Relaxed surfaces of NiSSe (Imma)

Miller indices refer to the conventional cell with roughly a = 7.1 Å, b = 6.7 Å, c = 9.6 Å. A slab's termination, or an adsorbate's site, needn't be the most stable one. Unless it was free, the lattice is the bulk crystal's, which may come from another functional.

A (001) slab (16 Ni, 16 S and 16 Se atoms), relaxed in r2SCAN with the first 24 atoms held:
48
Lattice="9.6744 0 0 0.6949 9.6494 0 0 0 21.3314" pbc="T T F"
S 0.355 2.581 9.225
S 2.585 4.656 9.225
S 5.54 7.406 9.225
S 7.769 9.481 9.225
Ni 4.837 0 9.391
Ni 2.592 2.412 9.391
Ni 0.347 4.825 9.391
Ni 7.777 7.237 9.391
S 2.6 0.169 9.557
S 4.83 2.244 9.557
S 7.784 4.993 9.557
S 10.014 7.068 9.557
Ni 2.419 0 11.783
Se 4.803 0.037 11.774
Se 2.626 2.376 11.774
Ni 5.011 2.412 11.783
Se 7.395 2.449 11.792
Se 5.219 4.788 11.792
Ni 7.603 4.825 11.783
Se 9.988 4.861 11.774
Ni 0.521 7.237 11.783
Se 7.811 7.2 11.774
Se 2.906 7.274 11.792
Se 0.729 9.613 11.792
Se 9.363 0.335 6.213
Se 7.734 2.085 6.225
Se 4.872 5.161 6.211
Se 3.243 6.911 6.228
Se 2.561 2.446 6.99
Ni 0.229 2.465 7.026
Se 0.375 4.794 6.992
Ni 2.708 4.774 7.026
Ni 5.413 7.29 7.026
Se 7.746 7.27 6.99
Se 5.561 9.619 6.992
Ni 7.894 9.598 7.026
S 5.178 2.568 14.027
S 7.437 4.67 14.027
S 0.689 7.394 14.026
S 2.946 9.494 14.026
Ni 7.361 2.487 14.179
Ni 5.254 4.751 14.179
Ni 2.872 7.31 14.179
Ni 0.763 9.577 14.18
S 7.802 0.511 15.118
S 9.303 1.908 15.115
S 3.312 5.331 15.114
S 4.814 6.729 15.115

A (001) slab (16 Ni, 16 S and 16 Se atoms), relaxed in r2SCAN with the first 24 atoms held:
48
Lattice="9.6744 0 0 0.6949 9.6494 0 0 0 21.3314" pbc="T T F"
S 7.802 0.511 4.964
S 9.303 1.908 4.967
S 3.312 5.331 4.967
S 4.814 6.729 4.966
Ni 7.361 2.487 5.902
Ni 5.254 4.751 5.903
Ni 2.872 7.31 5.903
Ni 0.763 9.577 5.902
S 5.178 2.568 6.055
S 7.437 4.67 6.055
S 0.689 7.394 6.055
S 2.946 9.494 6.056
Ni 2.419 0 8.298
Se 4.803 0.037 8.307
Se 2.626 2.376 8.307
Ni 5.011 2.412 8.298
Se 7.395 2.449 8.29
Se 5.219 4.788 8.29
Ni 7.603 4.825 8.298
Se 9.988 4.861 8.307
Ni 0.521 7.237 8.298
Se 7.811 7.2 8.307
Se 2.906 7.274 8.29
Se 0.729 9.613 8.29
S 2.595 0.164 10.535
S 4.834 2.248 10.535
S 7.78 4.989 10.535
S 10.019 7.073 10.535
Ni 2.59 2.415 10.659
S 0.349 2.575 10.708
S 2.591 4.662 10.708
Ni 0.35 4.822 10.658
Ni 7.774 7.24 10.659
S 5.533 7.4 10.708
S 7.776 9.486 10.708
Ni 5.535 9.646 10.658
Ni 0.221 2.457 12.926
Ni 2.718 4.781 12.927
Ni 5.405 7.282 12.926
Ni 7.903 9.605 12.927
Se 2.544 2.464 13.043
Se 0.395 4.773 13.043
Se 7.728 7.289 13.043
Se 5.58 9.598 13.043
Se 9.37 0.327 13.705
Se 7.733 2.086 13.703
Se 4.879 5.153 13.707
Se 3.242 6.912 13.701

A (001) slab with CO2H added as an adsorbate (1 C, 1 H, 16 Ni, 2 O, 16 S and 16 Se atoms), relaxed in r2SCAN with the first 24 atoms held:
52
Lattice="9.6744 0 0 0.6949 9.6494 0 0 0 21.3314" pbc="T T F"
Se 9.363 0.335 4.963
Se 7.734 2.085 4.975
Se 4.872 5.161 4.961
Se 3.243 6.911 4.978
Se 2.561 2.446 5.74
Se 0.375 4.794 5.742
Se 7.746 7.27 5.74
Se 5.561 9.619 5.742
Ni 0.229 2.465 5.776
Ni 2.708 4.774 5.776
Ni 5.413 7.29 5.776
Ni 7.894 9.598 5.776
S 0.355 2.581 7.975
S 2.585 4.656 7.975
S 5.54 7.406 7.975
S 7.769 9.481 7.975
Ni 4.837 0 8.141
Ni 2.592 2.412 8.141
Ni 0.347 4.825 8.141
Ni 7.777 7.237 8.141
S 2.6 0.169 8.307
S 4.83 2.244 8.307
S 7.784 4.993 8.307
S 10.014 7.068 8.307
Se 7.371 2.481 10.351
Se 0.758 9.586 10.351
Se 4.809 0.039 10.51
Se 2.614 2.387 10.518
Ni 5.009 2.432 10.513
Se 5.212 4.806 10.467
Ni 7.598 4.826 10.513
Se 9.998 4.849 10.518
Ni 0.54 7.234 10.513
Se 7.814 7.206 10.51
Se 2.923 7.266 10.467
Ni 3.114 9.644 10.513
Ni 9.674 0.022 12.727
Ni 7.451 2.41 12.728
S 7.448 4.62 12.748
S 2.898 9.509 12.748
S 5.227 2.595 12.754
S 0.719 7.44 12.754
Ni 5.271 4.774 12.858
Ni 2.895 7.327 12.858
S 7.447 0.177 13.007
S 9.584 2.167 13.09
S 3.331 5.351 13.788
S 4.835 6.75 13.792
C 7.263 0.002 14.846
H 8.649 1.287 15.029
O 7.141 8.893 15.265
O 8.062 0.741 15.597

A (001) slab with CO2H added as an adsorbate (1 C, 1 H, 16 Ni, 2 O, 16 S and 16 Se atoms), relaxed in r2SCAN with the first 24 atoms held:
52
Lattice="9.6744 0 0 0.6949 9.6494 0 0 0 21.3314" pbc="T T F"
S 7.802 0.511 4.964
S 9.303 1.908 4.967
S 3.312 5.331 4.967
S 4.814 6.729 4.966
Ni 7.361 2.487 5.902
Ni 5.254 4.751 5.903
Ni 2.872 7.31 5.903
Ni 0.763 9.577 5.902
S 5.178 2.568 6.055
S 7.437 4.67 6.055
S 0.689 7.394 6.055
S 2.946 9.494 6.056
Ni 2.419 0 8.298
Se 4.803 0.037 8.307
Se 2.626 2.376 8.307
Ni 5.011 2.412 8.298
Se 7.395 2.449 8.29
Se 5.219 4.788 8.29
Ni 7.603 4.825 8.298
Se 9.988 4.861 8.307
Ni 0.521 7.237 8.298
Se 7.811 7.2 8.307
Se 2.906 7.274 8.29
Se 0.729 9.613 8.29
S 2.59 0.171 10.532
S 4.837 2.241 10.524
S 7.787 4.986 10.524
S 10.013 7.078 10.532
Ni 2.595 2.423 10.658
S 0.357 2.587 10.745
S 2.595 4.665 10.668
Ni 0.357 4.828 10.658
Ni 7.766 7.235 10.658
S 5.53 7.396 10.669
S 7.764 9.479 10.746
Ni 5.528 9.641 10.658
Ni 2.764 4.868 12.873
Ni 5.316 7.243 12.875
Ni 0.238 2.464 12.95
Ni 7.895 9.591 12.951
Se 2.559 2.518 13.059
Se 0.428 4.786 13.054
Se 7.674 7.279 13.059
Se 5.565 9.567 13.054
Se 5.121 4.893 13.177
Se 3.032 7.139 13.179
Se 9.4 0.296 13.695
Se 7.771 2.047 13.786
C 5.183 4.821 15.202
H 3.897 6.215 15.217
O 5.913 4.029 15.707
O 4.408 5.662 15.852

A (001) slab (16 Ni, 16 S and 16 Se atoms), relaxed in r2SCAN with the first 24 atoms held:
48
Lattice="9.6744 0 0 0.6949 9.6494 0 0 0 21.3314" pbc="T T F"
Se 9.363 0.335 4.963
Se 7.734 2.085 4.975
Se 4.872 5.161 4.961
Se 3.243 6.911 4.978
Se 2.561 2.446 5.74
Se 0.375 4.794 5.742
Se 7.746 7.27 5.74
Se 5.561 9.619 5.742
Ni 0.229 2.465 5.776
Ni 2.708 4.774 5.776
Ni 5.413 7.29 5.776
Ni 7.894 9.598 5.776
S 0.355 2.581 7.975
S 2.585 4.656 7.975
S 5.54 7.406 7.975
S 7.769 9.481 7.975
Ni 4.837 0 8.141
Ni 2.592 2.412 8.141
Ni 0.347 4.825 8.141
Ni 7.777 7.237 8.141
S 2.6 0.169 8.307
S 4.83 2.244 8.307
S 7.784 4.993 8.307
S 10.014 7.068 8.307
Se 7.397 2.448 10.418
Se 5.22 4.787 10.419
Se 2.905 7.275 10.419
Se 0.728 9.614 10.418
Se 4.808 0.03 10.522
Se 2.621 2.382 10.522
Ni 5.018 2.418 10.516
Ni 7.597 4.818 10.516
Se 9.994 4.856 10.522
Ni 0.527 7.243 10.516
Se 7.805 7.206 10.522
Ni 3.106 9.644 10.516
S 5.187 2.578 12.737
S 7.426 4.66 12.738
S 0.698 7.401 12.737
S 2.937 9.485 12.738
Ni 7.366 2.48 12.837
Ni 5.246 4.759 12.836
Ni 2.878 7.304 12.836
Ni 0.757 9.582 12.837
S 7.799 0.505 13.759
S 9.305 1.907 13.759
S 3.309 5.331 13.76
S 4.816 6.733 13.758

A (001) slab with CO2H added as an adsorbate (1 C, 1 H, 16 Ni, 2 O, 16 S and 16 Se atoms), relaxed in r2SCAN with the first 24 atoms held:
52
Lattice="9.6744 0 0 0.6949 9.6494 0 0 0 21.3314" pbc="T T F"
Se 9.363 0.335 4.963
Se 7.734 2.085 4.975
Se 4.872 5.161 4.961
Se 3.243 6.911 4.978
Se 2.561 2.446 5.74
Se 0.375 4.794 5.742
Se 7.746 7.27 5.74
Se 5.561 9.619 5.742
Ni 0.229 2.465 5.776
Ni 2.708 4.774 5.776
Ni 5.413 7.29 5.776
Ni 7.894 9.598 5.776
S 0.355 2.581 7.975
S 2.585 4.656 7.975
S 5.54 7.406 7.975
S 7.769 9.481 7.975
Ni 4.837 0 8.141
Ni 2.592 2.412 8.141
Ni 0.347 4.825 8.141
Ni 7.777 7.237 8.141
S 2.6 0.169 8.307
S 4.83 2.244 8.307
S 7.784 4.993 8.307
S 10.014 7.068 8.307
Se 2.903 7.276 10.315
Se 0.732 9.609 10.314
Se 4.821 0.036 10.52
Se 2.628 2.393 10.521
Ni 5.011 2.412 10.538
Ni 7.604 4.825 10.538
Se 9.987 4.843 10.521
Ni 0.525 7.241 10.494
Se 7.793 7.2 10.521
Ni 3.109 9.645 10.494
Se 7.418 2.425 10.729
Se 5.197 4.811 10.73
S 5.126 2.518 12.742
S 7.489 4.718 12.742
Ni 2.87 7.311 12.741
S 0.696 7.399 12.693
S 2.939 9.486 12.692
Ni 0.766 9.573 12.741
Ni 7.313 2.538 13.084
Ni 5.302 4.697 13.084
S 7.884 0.427 13.766
S 9.379 1.818 13.763
S 3.237 5.419 13.766
S 4.733 6.81 13.765
O 7.078 2.793 15.064
O 5.54 4.443 15.065
C 6.309 3.618 15.611
H 6.311 3.619 16.712
